Relaxed structures: Fm-3m Cu(100) on Fm-3m MgO(100)

5 cells of Cu(100) on 4 of MgO(100), with [031] along [011]; the film is strained by +4.9% and +4.9% in the plane and −7.7% along its normal. The learned potential PET-MAD placed the film on the substrate, for up to three pairs of terminations. DFT then relaxed up to 6 Å on each side of the interface, with the rest of the substrate held and the rest of the film rigid, and the same atoms of each slab alone.

The interface (Cu35Mg36O36), relaxed in r2SCAN+rVV10:
107
Lattice="5.9181 0 0 0 5.9181 0 0 0 43.2" pbc="T T F"
Mg 2.956 0 7.099
Mg 5.915 0 7.099
O 1.477 1.479 7.083
O 4.436 1.479 7.083
Mg 2.956 2.959 7.099
Mg 5.915 2.959 7.099
O 1.477 4.438 7.083
O 4.436 4.438 7.083
O 2.956 -0.001 9.206
O 5.915 -0.001 9.206
Mg 1.477 1.479 9.188
Mg 4.436 1.479 9.188
O 2.956 2.958 9.206
O 5.915 2.958 9.206
Mg 1.477 4.438 9.188
Mg 4.436 4.438 9.188
Mg 2.957 0 11.282
Mg 5.916 0 11.282
O 1.478 1.479 11.3
O 4.437 1.479 11.3
Mg 2.957 2.959 11.282
Mg 5.916 2.959 11.282
O 1.478 4.438 11.3
O 4.437 4.438 11.3
O 0 0 13.382
O 2.959 0 13.382
Mg 1.48 1.48 13.382
Mg 4.439 1.48 13.382
O 0 2.959 13.382
O 2.959 2.959 13.382
Mg 1.48 4.439 13.382
Mg 4.439 4.439 13.382
Mg 0 0 15.475
Mg 2.959 0 15.475
O 1.48 1.48 15.475
O 4.439 1.48 15.475
Mg 0 2.959 15.475
Mg 2.959 2.959 15.475
O 1.48 4.439 15.475
O 4.439 4.439 15.475
O 0 0 17.567
O 2.959 0 17.567
Mg 1.48 1.48 17.567
Mg 4.439 1.48 17.567
O 0 2.959 17.567
O 2.959 2.959 17.567
Mg 1.48 4.439 17.567
Mg 4.439 4.439 17.567
Mg 0.001 0.001 19.666
Mg 2.958 0.001 19.666
O 1.48 1.479 19.662
O 4.439 1.48 19.666
Mg 0.001 2.958 19.666
Mg 2.958 2.958 19.666
O 1.48 4.439 19.666
O 4.439 4.438 19.67
O 0.01 0.007 21.768
O 2.952 0.009 21.768
Mg 1.48 1.479 21.762
Mg 4.439 1.479 21.768
O 0.008 2.95 21.768
O 2.95 2.951 21.768
Mg 1.48 4.439 21.768
Mg 4.439 4.439 21.762
O 4.44 4.439 23.821
Mg 2.988 0.005 23.879
O 4.438 1.479 23.863
Mg 2.954 2.987 23.878
Mg 5.89 2.953 23.878
O 1.482 4.439 23.863
Mg 0.006 5.889 23.878
O 1.478 1.479 23.971
Cu 1.464 1.47 26.175
Cu 4.932 0.285 26.477
Cu 3.894 2.638 26.483
Cu 0.274 3.9 26.488
Cu 2.625 4.94 26.473
Cu 3.155 0.87 28.003
Cu 5.674 2.048 28.003
Cu 2.045 3.164 28.006
Cu 0.865 5.682 28.002
Cu 4.408 4.424 28.051
Cu 4.99 0.293 29.649
Cu 3.838 2.63 29.647
Cu 0.284 3.844 29.647
Cu 2.621 4.998 29.65
Cu 1.455 1.462 29.699
Cu 3.229 0.87 31.286
Cu 5.597 2.053 31.286
Cu 2.046 3.237 31.286
Cu 4.413 4.421 31.286
Cu 0.862 5.604 31.286
Cu 5.004 0.279 32.904
Cu 1.453 1.462 32.904
Cu 3.82 2.646 32.904
Cu 0.27 3.829 32.904
Cu 2.637 5.013 32.904
Cu 3.227 0.87 34.56
Cu 5.594 2.053 34.56
Cu 2.044 3.237 34.56
Cu 4.411 4.421 34.56
Cu 0.86 5.604 34.56
Cu 5.002 0.278 36.149
Cu 1.451 1.462 36.149
Cu 3.818 2.646 36.149
Cu 0.267 3.829 36.149
Cu 2.634 5.013 36.149

The strained slab of Fm-3m Cu(100) alone (Cu35), relaxed in r2SCAN+rVV10:
35
Lattice="5.9181 0 0 0 5.9181 0 0 0 23.04" pbc="T T F"
Cu 5.008 0.277 6.641
Cu 1.457 1.46 6.641
Cu 3.824 2.644 6.641
Cu 0.273 3.828 6.641
Cu 2.641 5.011 6.641
Cu 3.233 0.868 8.231
Cu 5.6 2.052 8.231
Cu 2.049 3.236 8.231
Cu 4.416 4.419 8.231
Cu 0.865 5.603 8.231
Cu 5.008 0.276 9.879
Cu 1.457 1.46 9.879
Cu 3.825 2.644 9.879
Cu 0.274 3.827 9.879
Cu 2.641 5.011 9.879
Cu 3.233 0.868 11.518
Cu 5.6 2.052 11.518
Cu 2.049 3.235 11.518
Cu 4.417 4.419 11.518
Cu 0.866 5.603 11.518
Cu 5.008 0.277 13.137
Cu 1.457 1.46 13.137
Cu 3.824 2.644 13.137
Cu 0.273 3.828 13.137
Cu 2.64 5.011 13.137
Cu 3.231 0.868 14.793
Cu 5.598 2.052 14.793
Cu 2.047 3.235 14.793
Cu 4.415 4.419 14.793
Cu 0.864 5.603 14.793
Cu 5.005 0.277 16.381
Cu 1.454 1.46 16.381
Cu 3.822 2.644 16.381
Cu 0.271 3.828 16.381
Cu 2.638 5.011 16.381
